Relaxed structures: Sc2O3

In Sc2O3, every O atom was replaced by S or Se. Each began in the structure of Sc2O3, and the atoms and the lattice relaxed within its symmetry.

Sc2O3 (Pnma), relaxed in vdW-DF3-opt2 (Quantum ESPRESSO) (doubtful: the result may have an error that comes from the set-up or the analysis):
{"group": "Pnma", "cell": {"a": 5.623, "b": 3.049, "c": 12.0}, "sites": [["O", "4c", 0.0246, 0.25, 0.6059], ["O", "4c", 0.1345, 0.75, 0.9349], ["O", "4c", 0.1375, 0.25, 0.22], ["Sc", "4c", 0.1717, 0.25, 0.8], ["Sc", "4c", 0.2386, 0.75, 0.5481]]}

Sc2O3 (Pnma), relaxed in AM05 (VASP) (doubtful: the result may have an error that comes from the set-up or the analysis):
{"group": "Pnma", "cell": {"a": 5.602, "b": 3.042, "c": 11.996}, "sites": [["O", "4c", 0.0255, 0.25, 0.6059], ["O", "4c", 0.135, 0.75, 0.935], ["O", "4c", 0.1358, 0.25, 0.2202], ["Sc", "4c", 0.1743, 0.25, 0.8005], ["Sc", "4c", 0.2394, 0.75, 0.5487]]}

Sc2O3 (Pnma), relaxed in HISS (our DFT code) (doubtful: the result may have an error that comes from the set-up or the analysis):
{"group": "Pnma", "cell": {"a": 5.581, "b": 3.039, "c": 12.077}, "sites": [["O", "4c", 0.0256, 0.25, 0.6042], ["O", "4c", 0.1339, 0.25, 0.2203], ["O", "4c", 0.1356, 0.75, 0.936], ["Sc", "4c", 0.1838, 0.25, 0.8033], ["Sc", "4c", 0.2395, 0.75, 0.5495]]}

Sc2S3 (Pnma), relaxed in HSE06 (our DFT code) (doubtful: the result may have an error that comes from the set-up or the analysis):
{"group": "Pnma", "cell": {"a": 7.161, "b": 3.598, "c": 14.327}, "sites": [["S", "4c", 0.0196, 0.25, 0.6015], ["S", "4c", 0.111, 0.75, 0.9265], ["S", "4c", 0.1768, 0.25, 0.2185], ["Sc", "4c", 0.1033, 0.25, 0.7876], ["Sc", "4c", 0.2338, 0.75, 0.5374]]}

Sc2S3 (Pnma), relaxed in PBEsol (our DFT code) (doubtful: the result may have an error that comes from the set-up or the analysis):
{"group": "Pnma", "cell": {"a": 6.864, "b": 3.588, "c": 14.358}, "sites": [["S", "4c", 0.0079, 0.25, 0.6065], ["S", "4c", 0.1172, 0.75, 0.9321], ["S", "4c", 0.1563, 0.25, 0.2168], ["Sc", "4c", 0.1356, 0.25, 0.7968], ["Sc", "4c", 0.231, 0.75, 0.5418]]}

Sc2S3 (Pnma), relaxed in r2SCAN (our DFT code) (doubtful: the result may have an error that comes from the set-up or the analysis):
{"group": "Pnma", "cell": {"a": 7.175, "b": 3.608, "c": 14.378}, "sites": [["S", "4c", 0.02, 0.25, 0.6013], ["S", "4c", 0.1124, 0.75, 0.9267], ["S", "4c", 0.1758, 0.25, 0.2187], ["Sc", "4c", 0.1047, 0.25, 0.7879], ["Sc", "4c", 0.2343, 0.75, 0.5378]]}

Sc2S3 (Pnma), relaxed in vdW-DF3-opt2 (Quantum ESPRESSO) (doubtful: the result may have an error that comes from the set-up or the analysis):
{"group": "Pnma", "cell": {"a": 6.935, "b": 3.604, "c": 14.43}, "sites": [["S", "4c", 0.0099, 0.25, 0.6056], ["S", "4c", 0.1169, 0.75, 0.9315], ["S", "4c", 0.1593, 0.25, 0.2172], ["Sc", "4c", 0.1317, 0.25, 0.7958], ["Sc", "4c", 0.2313, 0.75, 0.5415]]}

Sc2S3 (Pnma), relaxed in r2SCAN+D3(BJ)-ATM (our DFT code) (doubtful: the result may have an error that comes from the set-up or the analysis):
{"group": "Pnma", "cell": {"a": 7.098, "b": 3.597, "c": 14.342}, "sites": [["S", "4c", 0.0173, 0.25, 0.6024], ["S", "4c", 0.1134, 0.75, 0.9277], ["S", "4c", 0.1724, 0.25, 0.2185], ["Sc", "4c", 0.1104, 0.25, 0.7898], ["Sc", "4c", 0.2335, 0.75, 0.5386]]}

Sc2S3 (Pnma), relaxed in HISS (our DFT code) (doubtful: the result may have an error that comes from the set-up or the analysis):
{"group": "Pnma", "cell": {"a": 7.193, "b": 3.592, "c": 14.293}, "sites": [["S", "4c", 0.0217, 0.25, 0.6008], ["S", "4c", 0.1109, 0.75, 0.9259], ["S", "4c", 0.1781, 0.25, 0.2188], ["Sc", "4c", 0.0996, 0.25, 0.7859], ["Sc", "4c", 0.2343, 0.75, 0.5364]]}

Sc2Se3 (Pnma), relaxed in HSE06 (our DFT code) (doubtful: the result may have an error that comes from the set-up or the analysis):
{"group": "Pnma", "cell": {"a": 7.575, "b": 3.752, "c": 15.087}, "sites": [["Sc", "4c", 0.093, 0.25, 0.7868], ["Sc", "4c", 0.2335, 0.75, 0.5366], ["Se", "4c", 0.0184, 0.25, 0.6006], ["Se", "4c", 0.1068, 0.75, 0.9256], ["Se", "4c", 0.184, 0.25, 0.2182]]}

Sc2Se3 (Pnma), relaxed in PBEsol (our DFT code) (doubtful: the result may have an error that comes from the set-up or the analysis):
{"group": "Pnma", "cell": {"a": 7.221, "b": 3.741, "c": 15.168}, "sites": [["Sc", "4c", 0.1307, 0.25, 0.7978], ["Sc", "4c", 0.2283, 0.75, 0.5413], ["Se", "4c", 0.0054, 0.25, 0.6064], ["Se", "4c", 0.1142, 0.75, 0.9323], ["Se", "4c", 0.1611, 0.25, 0.2163]]}

Sc2Se3 (Pnma), relaxed in r2SCAN (our DFT code) (doubtful: the result may have an error that comes from the set-up or the analysis):
{"group": "Pnma", "cell": {"a": 7.594, "b": 3.761, "c": 15.129}, "sites": [["Sc", "4c", 0.0936, 0.25, 0.7869], ["Sc", "4c", 0.2344, 0.75, 0.5369], ["Se", "4c", 0.0195, 0.25, 0.6003], ["Se", "4c", 0.1086, 0.75, 0.9256], ["Se", "4c", 0.1832, 0.25, 0.2187]]}

Sc2Se3 (Pnma), relaxed in vdW-DF3-opt2 (Quantum ESPRESSO) (doubtful: the result may have an error that comes from the set-up or the analysis):
{"group": "Pnma", "cell": {"a": 7.411, "b": 3.752, "c": 15.144}, "sites": [["Sc", "4c", 0.1098, 0.25, 0.7923], ["Sc", "4c", 0.2308, 0.75, 0.539], ["Se", "4c", 0.0114, 0.25, 0.6038], ["Se", "4c", 0.111, 0.75, 0.929], ["Se", "4c", 0.174, 0.25, 0.2175]]}

Sc2Se3 (Pnma), relaxed in AM05 (VASP) (doubtful: the result may have an error that comes from the set-up or the analysis):
{"group": "Pnma", "cell": {"a": 7.233, "b": 3.747, "c": 15.206}, "sites": [["Sc", "4c", 0.1307, 0.25, 0.7979], ["Sc", "4c", 0.2283, 0.75, 0.5412], ["Se", "4c", 0.0057, 0.25, 0.6062], ["Se", "4c", 0.1138, 0.75, 0.9322], ["Se", "4c", 0.1613, 0.25, 0.2163]]}

Sc2Se3 (Pnma), relaxed in r2SCAN+D3(BJ)-ATM (our DFT code) (doubtful: the result may have an error that comes from the set-up or the analysis):
{"group": "Pnma", "cell": {"a": 7.53, "b": 3.746, "c": 15.072}, "sites": [["Sc", "4c", 0.0962, 0.25, 0.788], ["Sc", "4c", 0.2338, 0.75, 0.5374], ["Se", "4c", 0.0174, 0.25, 0.601], ["Se", "4c", 0.1091, 0.75, 0.9263], ["Se", "4c", 0.1817, 0.25, 0.2186]]}

Sc2Se3 (Pnma), relaxed in HISS (our DFT code) (doubtful: the result may have an error that comes from the set-up or the analysis):
{"group": "Pnma", "cell": {"a": 7.599, "b": 3.746, "c": 15.053}, "sites": [["Sc", "4c", 0.0911, 0.25, 0.7854], ["Sc", "4c", 0.2341, 0.75, 0.5359], ["Se", "4c", 0.0202, 0.25, 0.6001], ["Se", "4c", 0.1068, 0.75, 0.9253], ["Se", "4c", 0.1841, 0.25, 0.2185]]}
